Relaxed structures: Fm-3m Ag(100) on I4/mmm Sr2TiO4(001)

9 cells of Ag(100) on 5 of Sr2TiO4(001), with [01-1] along [2-10]; the film is strained by +0.2% and +0.2% in the plane and −0.4% along its normal. The learned potential PET-MAD placed the film on the substrate, for up to three pairs of terminations. DFT then relaxed up to 6 Å on each side of the interface, with the rest of the substrate held and the rest of the film rigid, and the same atoms of each slab alone.

The interface (Ag54O60Sr30Ti15), relaxed in r2SCAN+rVV10:
159
Lattice="3.8813 7.7626 0 -7.7626 3.8813 0 0 0 43.2" pbc="T T F"
O -3.888 3.88 6.935
O -0.007 3.88 6.935
O -3.888 7.762 6.935
O -0.007 7.762 6.935
O 3.874 7.762 6.935
Sr -1.936 1.946 7.101
Sr -5.817 5.828 7.101
Sr -1.936 5.828 7.101
Sr 1.946 5.828 7.101
Sr -1.936 9.709 7.101
Ti 0.002 0.004 8.875
O -3.884 1.941 8.886
O -0.003 1.942 8.886
O -5.825 3.882 8.888
Ti -3.879 3.885 8.875
O -1.944 3.882 8.888
Ti 0.002 3.885 8.875
O 1.937 3.883 8.888
O -3.884 5.823 8.886
O -0.003 5.823 8.886
Ti -3.879 7.767 8.875
O -1.944 7.764 8.888
Ti 0.002 7.767 8.875
O 1.937 7.764 8.888
O -3.884 9.704 8.886
Sr -1.939 1.944 10.733
Sr -5.82 5.825 10.733
Sr -1.939 5.825 10.733
Sr 1.942 5.825 10.733
Sr -1.939 9.706 10.733
O -3.886 3.882 10.888
O -0.005 3.882 10.888
O -3.886 7.764 10.888
O -0.005 7.763 10.888
O 3.876 7.763 10.888
O -1.941 1.941 13.201
O -5.822 5.822 13.201
O -1.941 5.822 13.201
O 1.941 5.822 13.201
O -1.941 9.703 13.201
Sr 0 0 13.36
Sr -3.881 3.881 13.36
Sr 0 3.881 13.36
Sr -3.881 7.763 13.36
Sr 0 7.763 13.36
O -3.881 1.941 15.19
Ti -1.941 1.941 15.19
O 0 1.941 15.19
O -5.822 3.881 15.19
O -1.941 3.881 15.19
O 1.941 3.881 15.19
Ti -5.822 5.822 15.19
O -3.881 5.822 15.19
Ti -1.941 5.822 15.19
O 0 5.822 15.19
Ti 1.941 5.822 15.19
O -1.941 7.763 15.19
O 1.941 7.763 15.19
O -3.881 9.703 15.19
Ti -1.941 9.703 15.19
Sr 0 0 17.021
Sr -3.881 3.881 17.021
Sr 0 3.881 17.021
Sr -3.881 7.763 17.021
Sr 0 7.763 17.021
O -1.941 1.941 17.18
O -5.822 5.822 17.18
O -1.941 5.822 17.18
O 1.941 5.822 17.18
O -1.941 9.703 17.18
O -3.88 3.882 19.474
O 0.022 3.889 19.491
O 0.009 7.739 19.489
O -3.89 7.78 19.491
O 3.863 7.753 19.489
Sr -1.946 1.94 19.642
Sr -5.817 5.822 19.642
Sr -1.941 5.816 19.642
Sr 1.939 5.822 19.642
Sr -1.942 9.71 19.642
O 0.001 1.94 21.445
O -1.94 7.761 21.445
Ti -0.006 0.002 21.483
O -5.829 3.879 21.475
Ti -3.882 3.881 21.494
O -1.93 3.882 21.474
Ti 0.004 3.879 21.483
O -3.882 5.83 21.477
O 0.002 5.811 21.499
O -5.811 7.763 21.499
Ti -3.88 7.768 21.482
Ti -0.004 7.758 21.483
O 1.931 7.76 21.496
O -3.882 9.712 21.496
O 0.002 9.693 21.471
Sr -1.925 1.971 23.276
Sr -5.843 5.791 23.276
Sr -1.972 5.841 23.275
Sr 1.942 5.823 23.281
Sr -1.91 9.684 23.276
O -3.877 3.877 23.395
O -0.03 0.064 23.455
O 0.031 3.811 23.459
O -0.066 7.734 23.456
O -3.813 7.795 23.46
Ag 0.532 3.333 25.944
Ag -3.352 8.312 25.943
Ag -0.58 0.558 25.96
Ag -0.574 7.204 25.958
Ag -3.225 1.982 26.215
Ag -5.808 3.198 26.218
Ag -2.01 4.563 26.217
Ag -4.59 5.777 26.221
Ag 1.92 5.824 26.326
Ag -1.263 2.575 28.083
Ag -6.547 5.188 28.089
Ag -0.061 5.211 28.129
Ag -2.599 6.523 28.085
Ag -5.236 7.725 28.129
Ag 1.307 7.801 28.131
Ag -1.331 9.001 28.085
Ag -3.867 10.31 28.132
Ag -3.906 3.878 28.203
Ag -0.659 0.644 30.161
Ag -3.246 1.936 30.16
Ag -5.85 3.22 30.16
Ag 0.611 3.237 30.16
Ag -1.96 4.54 30.159
Ag -4.564 5.825 30.16
Ag 1.916 5.821 30.156
Ag -0.668 7.126 30.16
Ag -3.261 8.396 30.161
Ag -1.318 2.587 32.221
Ag -3.906 3.88 32.221
Ag -6.493 5.174 32.221
Ag -0.024 5.174 32.221
Ag -2.612 6.468 32.221
Ag -5.199 7.762 32.221
Ag 1.269 7.762 32.221
Ag -1.318 9.055 32.221
Ag -3.906 10.349 32.221
Ag -0.674 0.644 34.261
Ag -3.262 1.938 34.261
Ag -5.849 3.232 34.261
Ag 0.619 3.232 34.261
Ag -1.968 4.526 34.261
Ag -4.556 5.819 34.261
Ag 1.913 5.819 34.261
Ag -0.674 7.113 34.261
Ag -3.262 8.407 34.261
Ag -1.322 2.587 36.262
Ag -3.909 3.881 36.262
Ag -6.497 5.174 36.262
Ag -0.028 5.174 36.262
Ag -2.615 6.468 36.262
Ag -5.203 7.762 36.262
Ag 1.266 7.762 36.262
Ag -1.322 9.056 36.262
Ag -3.909 10.35 36.262

The strained slab of Fm-3m Ag(100) alone (Ag54), relaxed in r2SCAN+rVV10:
54
Lattice="3.8813 7.7626 0 -7.7626 3.8813 0 0 0 24" pbc="T T F"
Ag -0.671 0.644 6.948
Ag -3.258 1.938 6.948
Ag -5.846 3.232 6.948
Ag 0.623 3.232 6.948
Ag -1.965 4.526 6.948
Ag -4.552 5.819 6.948
Ag 1.917 5.819 6.948
Ag -0.671 7.113 6.948
Ag -3.258 8.407 6.948
Ag -1.317 2.585 8.93
Ag -3.905 3.878 8.93
Ag -6.493 5.172 8.93
Ag -0.024 5.172 8.93
Ag -2.611 6.466 8.93
Ag -5.199 7.76 8.93
Ag 1.27 7.76 8.93
Ag -1.318 9.053 8.93
Ag -3.905 10.347 8.93
Ag -0.67 0.644 10.96
Ag -3.257 1.937 10.96
Ag -5.845 3.231 10.96
Ag 0.624 3.231 10.96
Ag -1.964 4.525 10.96
Ag -4.551 5.819 10.96
Ag 1.918 5.819 10.96
Ag -0.67 7.112 10.96
Ag -3.257 8.406 10.96
Ag -1.316 2.584 13.015
Ag -3.904 3.878 13.015
Ag -6.491 5.171 13.015
Ag -0.022 5.171 13.015
Ag -2.61 6.465 13.015
Ag -5.197 7.759 13.015
Ag 1.271 7.759 13.015
Ag -1.316 9.053 13.015
Ag -3.904 10.346 13.015
Ag -0.672 0.642 15.056
Ag -3.26 1.935 15.056
Ag -5.848 3.229 15.056
Ag 0.621 3.229 15.056
Ag -1.966 4.523 15.056
Ag -4.554 5.817 15.056
Ag 1.915 5.817 15.056
Ag -0.673 7.111 15.056
Ag -3.26 8.404 15.056
Ag -1.32 2.584 17.057
Ag -3.907 3.878 17.057
Ag -6.495 5.172 17.057
Ag -0.026 5.172 17.057
Ag -2.614 6.465 17.057
Ag -5.201 7.759 17.057
Ag 1.268 7.759 17.057
Ag -1.32 9.053 17.057
Ag -3.907 10.347 17.057
